Relaxed structures from a DFT study of interstitial N in GeSi3 (P-4m2)

They can include metastable forms and reference structures, such as a clean host or a free molecule. Learned potentials proposed many of the starting structures, and made any amorphous part.

A periodic cell (Ge12NSi36, charge +1), relaxed in DD-RSH-CAM:
49
Lattice="-3.8855 -7.7711 -5.4926 3.8855 -7.7711 5.4926 -7.7711 3.8855 5.4926" pbc="T T T"
Si -5.807 -5.828 -2.812
N -1.967 -7.777 -2.526
Si -1.953 -11.374 -1.46
Si -5.806 -7.78 -1.494
Si -1.941 -4.172 -1.471
Si -5.788 -3.904 -1.473
Si -1.941 -7.778 -0.816
Ge -7.736 -3.89 -0.112
Ge -3.88 -11.618 -0.032
Ge -3.864 -3.924 -0.042
Ge -4.056 -7.778 0.162
Si -0.064 -13.585 1.247
Si -7.719 -5.834 1.271
Si -3.862 -1.96 1.342
Si -0.08 -1.988 1.258
Si -7.706 -1.944 1.272
Si -3.918 -9.769 1.477
Si 0.04 -9.768 1.455
Si -3.912 -5.774 1.465
Si 0.036 -5.749 1.471
Si -9.733 -5.585 2.427
Si -9.719 -2.195 2.427
Si -1.928 -9.709 2.737
Si -5.873 -5.817 2.742
Si -1.935 -1.971 2.702
Si -5.816 -1.946 2.676
Si -5.878 -9.73 2.753
Si -1.935 -5.808 2.754
Si -5.841 -11.689 4.038
Si -5.839 -7.768 4.047
Si 1.935 -7.774 3.999
Si -5.837 -3.863 4.041
Si -5.812 -0.008 4
Si -1.918 -7.763 4.051
Si -1.959 -3.872 4.087
Ge 0.026 -7.772 5.448
Ge -7.789 -7.698 5.422
Ge -3.876 -7.749 5.423
Ge -7.763 -0.075 5.394
Ge -3.867 -0.027 5.409
Ge -3.919 -3.886 5.488
Ge -7.595 -3.866 5.667
Si 0.024 -5.822 6.834
Si -3.9 -5.85 6.866
Si -3.906 -1.926 6.867
Si -1.934 -5.831 8.166
Si -5.8 -5.964 8.262
Si -5.802 -1.804 8.267
Ge -3.923 -3.903 10.89

A periodic cell (Ge12NSi36, net moment 1 μB), relaxed in DD-RSH-CAM:
49
Lattice="-3.8855 -7.7711 -5.4926 3.8855 -7.7711 5.4926 -7.7711 3.8855 5.4926" pbc="T T T"
Si -1.948 -9.724 -2.736
Si -5.796 -5.801 -2.737
Si -1.911 -7.753 -1.448
Si -5.8 -7.749 -1.394
Si -5.803 -3.861 -1.413
Si -1.933 -3.876 -1.425
Si -1.997 -11.619 -1.337
Ge -0.007 -7.79 0.006
Ge -3.823 -7.648 -0.029
Ge -7.761 -3.896 -0.016
Ge -0.012 -3.92 0.019
Ge -3.861 -3.792 -0.003
Ge -0.06 -0.065 0.079
Ge -3.971 -11.455 0.214
Si 0.091 -9.806 1.289
Si 0.021 -13.599 1.37
Si -7.795 -5.851 1.38
Si -0.061 -5.851 1.428
Si -3.866 -5.72 1.393
Si -7.767 -1.947 1.376
Si -3.869 -1.872 1.42
Si -0.029 -2.004 1.456
Si -3.795 -9.387 1.587
Si -6.087 -10.351 2.512
Si -1.791 -9.695 2.744
Si -5.834 -5.791 2.678
Si -5.832 -1.984 2.728
Si -9.699 -1.927 2.721
N -5.061 -8.972 2.753
Si -1.961 -5.789 2.799
Si 1.833 -5.804 2.809
Si -1.951 -1.942 2.797
Si -5.554 -7.744 3.912
Si -5.874 -3.919 4.047
Si -1.848 -7.75 4.098
Si 1.943 -7.776 4.087
Si -5.841 -0.097 4.097
Si -5.895 -11.881 4.202
Si -1.952 -3.847 4.166
Ge -7.639 -7.875 5.301
Ge -3.793 -7.756 5.505
Ge 0.047 -7.674 5.542
Ge -3.965 -3.94 5.461
Ge -3.878 -0.036 5.493
Si -3.864 -5.836 6.914
Si -4.099 -2.012 6.851
Si 0.003 -5.737 6.964
Si -5.815 -5.832 8.222
Si -1.943 -5.941 8.276

A periodic cell (Ge12NSi36, charge -1), relaxed in DD-RSH-CAM:
49
Lattice="-3.8855 -7.7711 -5.4926 3.8855 -7.7711 5.4926 -7.7711 3.8855 5.4926" pbc="T T T"
Si -1.981 -9.782 -2.795
Si -5.844 -5.811 -2.755
Si -1.983 -11.71 -1.466
Si -1.931 -4.075 -1.467
Si -1.948 -7.893 -1.437
Si -5.835 -7.774 -1.444
Si -5.837 -3.886 -1.433
Ge -3.869 -3.865 -0.065
Ge -3.891 -7.761 -0.028
Ge -7.798 -3.911 -0.049
Ge 0.025 -15.38 0.102
Si -0.005 -9.777 1.296
Si -3.874 -1.909 1.334
Si -0.026 -1.904 1.329
Si -3.887 -9.702 1.373
Si -7.802 -5.863 1.351
Si -3.898 -5.8 1.357
Si -0.014 -5.818 1.357
Si -7.774 -1.983 1.355
Si 0.048 -13.508 1.494
Si -5.846 -9.732 2.699
Si -1.912 -9.741 2.682
Si -5.852 -5.846 2.69
Si -1.954 -5.831 2.705
Si -5.82 -1.963 2.685
Si -1.947 -1.938 2.699
Si -9.671 -2.085 2.763
N 2.097 -9.14 3.901
Si -5.848 -7.797 4.019
Si -1.905 -7.798 4.009
Si -5.848 -3.904 4.029
Si -1.952 -3.882 4.038
Si -5.858 -0.018 4.033
Si -5.901 -11.63 4.089
Si 1.943 -7.557 4.31
Ge -3.86 -7.856 5.372
Ge -7.801 -7.818 5.412
Ge -3.905 -3.921 5.437
Ge -7.799 0.014 5.446
Ge -3.908 -0.037 5.441
Ge -7.78 -3.895 5.466
Ge -0.021 -3.875 5.475
Ge -0.066 -7.639 5.56
Si -3.883 -5.925 6.754
Si -3.906 -1.982 6.85
Si -0.087 -5.746 6.972
Si -5.817 -6.181 8.048
Si -5.852 -1.968 8.196
Si -2.046 -5.802 8.255

A periodic cell (Ge12NSi36, charge -3), relaxed in DD-RSH-CAM:
49
Lattice="-3.8855 -7.7711 -5.4926 3.8855 -7.7711 5.4926 -7.7711 3.8855 5.4926" pbc="T T T"
Si -3.879 -6.194 -3.847
N -3.861 -7.779 -2.751
Si -5.92 -5.748 -2.759
Si -5.428 -7.771 -1.672
Si -2.291 -7.777 -1.656
Si -1.85 -11.711 -1.385
Si -5.871 -3.861 -1.382
Si -1.86 -3.833 -1.362
Ge -7.578 -7.79 -0.166
Ge -0.201 -7.765 -0.097
Ge -3.857 -11.624 -0.037
Ge -3.876 -3.926 -0.031
Ge 0.009 -11.842 0.149
Ge -7.806 -3.898 0.058
Ge 0.028 -3.706 0.136
Ge -3.861 -7.751 0.154
Si -0.016 -9.725 1.315
Si 0.013 -5.816 1.312
Si -7.72 -5.923 1.365
Si -3.928 -1.99 1.381
Si -7.737 -1.906 1.408
Si -3.881 -9.729 1.457
Si -3.869 -5.798 1.487
Si 0.026 -1.604 1.645
Si -5.851 -9.7 2.75
Si -1.909 -9.717 2.748
Si 1.878 -9.742 2.72
Si -1.875 -5.81 2.742
Si -2.023 -2.026 2.733
Si -9.603 -5.93 2.753
Si -5.833 -5.805 2.785
Si -5.821 -1.932 2.772
Si -9.632 -1.835 2.768
Si -5.82 -11.67 4.041
Si 1.918 -7.775 3.992
Si -5.888 -7.759 4.114
Si -1.926 -7.759 4.06
Si -5.896 -3.871 4.137
Si -1.965 -3.91 4.111
Si -5.829 -0.012 4.15
Ge -3.884 -7.756 5.463
Ge 0.018 -7.783 5.485
Ge -3.916 -3.878 5.516
Si -3.917 -5.833 6.91
Si -0.05 -5.803 6.858
Si -3.899 -1.883 6.857
Si -1.959 -5.87 8.241
Si -5.853 -1.931 8.197
Ge -3.917 -3.907 10.846

A periodic cell (Ge12NSi36, charge -2, net moment 1 μB), relaxed in DD-RSH-CAM:
49
Lattice="-3.8855 -7.7711 -5.4926 3.8855 -7.7711 5.4926 -7.7711 3.8855 5.4926" pbc="T T T"
Si -3.876 -6.229 -3.825
N -3.856 -7.793 -2.778
Si -5.915 -5.744 -2.747
Si -5.455 -7.777 -1.664
Si -2.274 -7.78 -1.651
Si -1.867 -11.728 -1.374
Si -5.872 -3.855 -1.375
Si -1.9 -3.815 -1.362
Ge -7.573 -7.786 -0.157
Ge -0.199 -7.757 -0.117
Ge -3.864 -11.625 -0.027
Ge -3.893 -3.92 -0.012
Ge 0.013 -11.812 0.121
Ge -3.863 -7.742 0.137
Ge -7.808 -3.895 0.059
Ge 0.024 -3.757 0.073
Si -0.02 -9.717 1.334
Si 0.004 -5.813 1.348
Si -3.877 -9.719 1.445
Si -7.72 -5.917 1.367
Si -3.932 -1.98 1.39
Si -7.743 -1.907 1.411
Si -3.875 -5.8 1.489
Si 0.025 -1.572 1.678
Si -5.845 -9.696 2.735
Si 1.886 -9.734 2.711
Si -2.031 -2.042 2.743
Si -1.917 -9.715 2.75
Si -9.593 -5.945 2.758
Si -5.838 -5.803 2.787
Si -1.892 -5.816 2.757
Si -5.829 -1.934 2.775
Si -9.63 -1.831 2.776
Si -5.8 -11.667 4.024
Si 1.907 -7.778 3.988
Si -5.872 -7.768 4.108
Si -1.925 -7.767 4.07
Si -5.888 -3.869 4.14
Si -1.969 -3.918 4.124
Si -5.802 0.003 4.139
Ge -3.881 -7.758 5.469
Ge 0.02 -7.782 5.488
Ge -3.917 -3.878 5.524
Si -3.911 -5.835 6.908
Si -0.034 -5.807 6.858
Si -3.896 -1.883 6.856
Si -1.948 -5.864 8.226
Si -5.842 -1.933 8.197
Ge -3.904 -3.906 10.8

A periodic cell (Ge12NSi36, net moment 1 μB), relaxed in HSE06:
49
Lattice="-3.8855 -7.7711 -5.4926 3.8855 -7.7711 5.4926 -7.7711 3.8855 5.4926" pbc="T T T"
Si -1.964 -9.741 -2.761
Si -5.789 -5.833 -2.752
Si -5.829 -7.778 -1.414
Si -1.962 -7.837 -1.414
Si -1.913 -4.123 -1.358
Si -5.84 -3.9 -1.412
Si -1.909 -11.594 -1.325
Ge -3.899 -11.632 0.02
Ge -3.897 -7.764 0.003
Ge -0.026 -7.701 -0.024
Ge -7.795 -3.918 -0.002
Ge -3.89 -3.878 -0.013
Ge 0.057 -11.499 0.158
Si -0.019 -13.612 1.326
Si -3.935 -9.693 1.415
Si -7.776 -5.851 1.407
Si -3.892 -5.819 1.398
Si 0.011 -5.78 1.413
Si -7.757 -1.98 1.393
Si -3.88 -1.935 1.388
Si -0.026 -1.916 1.357
Si -0.024 -9.435 1.585
Si -1.947 -5.822 2.746
Si -9.729 -2.081 2.696
Si -5.817 -1.967 2.747
Si -1.942 -1.949 2.74
Si -5.861 -9.697 2.786
Si -2.009 -9.721 2.765
N 1.187 -8.922 2.784
Si -5.83 -5.832 2.756
Si 1.931 -5.726 2.781
Si 1.679 -7.709 3.955
Si -5.867 -11.661 4.09
Si -1.958 -7.782 4.075
Si -5.844 -7.744 4.135
Si -5.83 -3.898 4.105
Si -1.953 -3.887 4.097
Si -5.808 -0.024 4.09
Ge 3.742 -7.801 5.35
Ge -3.857 -7.822 5.461
Ge -0.066 -7.723 5.543
Ge -3.892 -3.892 5.525
Ge -7.748 -0.004 5.502
Ge -3.875 -0.021 5.501
Si -3.686 -5.894 6.826
Si 0.04 -5.793 6.92
Si -3.903 -1.946 6.925
Si -5.571 -6.414 8.006
Si -1.854 -5.835 8.272

A periodic cell (Ge12NSi36, atomic moments summing to 0.4 μB), relaxed in r2SCAN:
49
Lattice="-3.8855 -7.7711 -5.4926 3.8855 -7.7711 5.4926 -7.7711 3.8855 5.4926" pbc="T T T"
Si -2.206 -5.209 -2.973
Si -5.91 -5.826 -2.748
Si -1.668 -7.823 -1.56
Si -1.985 -11.636 -1.447
Si -5.778 -7.777 -1.435
Si -5.825 -3.889 -1.425
Si -2.001 -3.673 -1.297
Ge -3.732 -7.684 -0.162
Ge -0.068 -11.588 -0.062
Ge -3.888 -11.632 0.002
Ge -7.733 -3.995 -0.018
Ge -3.938 -3.836 0.068
Si -0.191 -13.519 1.309
Si -3.831 -9.642 1.326
Si 0.004 -9.711 1.429
Si -7.72 -5.937 1.386
Si -3.856 -5.832 1.376
Si -0.005 -5.837 1.401
Si -3.863 -1.895 1.429
Si 0.01 -1.93 1.371
Si -7.71 -2.257 1.595
Si -5.78 -9.705 2.718
Si -9.69 -5.879 2.679
Si -1.911 -1.95 2.741
Si -1.946 -9.698 2.752
Si 1.923 -9.6 2.787
Si -5.782 -5.884 2.765
Si -1.946 -5.859 2.767
N -8.96 -2.704 2.772
Si -5.74 -1.968 2.818
Si -5.805 -11.645 4.087
Si -5.823 -7.817 4.136
Si -2.011 -7.801 4.15
Si 1.919 -7.678 4.104
Si -5.742 -3.938 4.117
Si -1.922 -3.905 4.08
Si -5.809 -0.013 4.104
Ge -7.765 -11.62 5.483
Ge -0.032 -7.74 5.507
Ge -3.828 -3.973 5.53
Ge -7.687 -3.916 5.524
Ge -3.832 -0.083 5.478
Ge -7.764 -0.004 5.493
Ge -3.97 -7.964 5.688
Si -0.062 -5.803 6.902
Si -3.857 -2.004 6.896
Si -3.914 -5.909 6.95
Si -5.822 -1.911 8.219
Si -1.972 -5.836 8.272
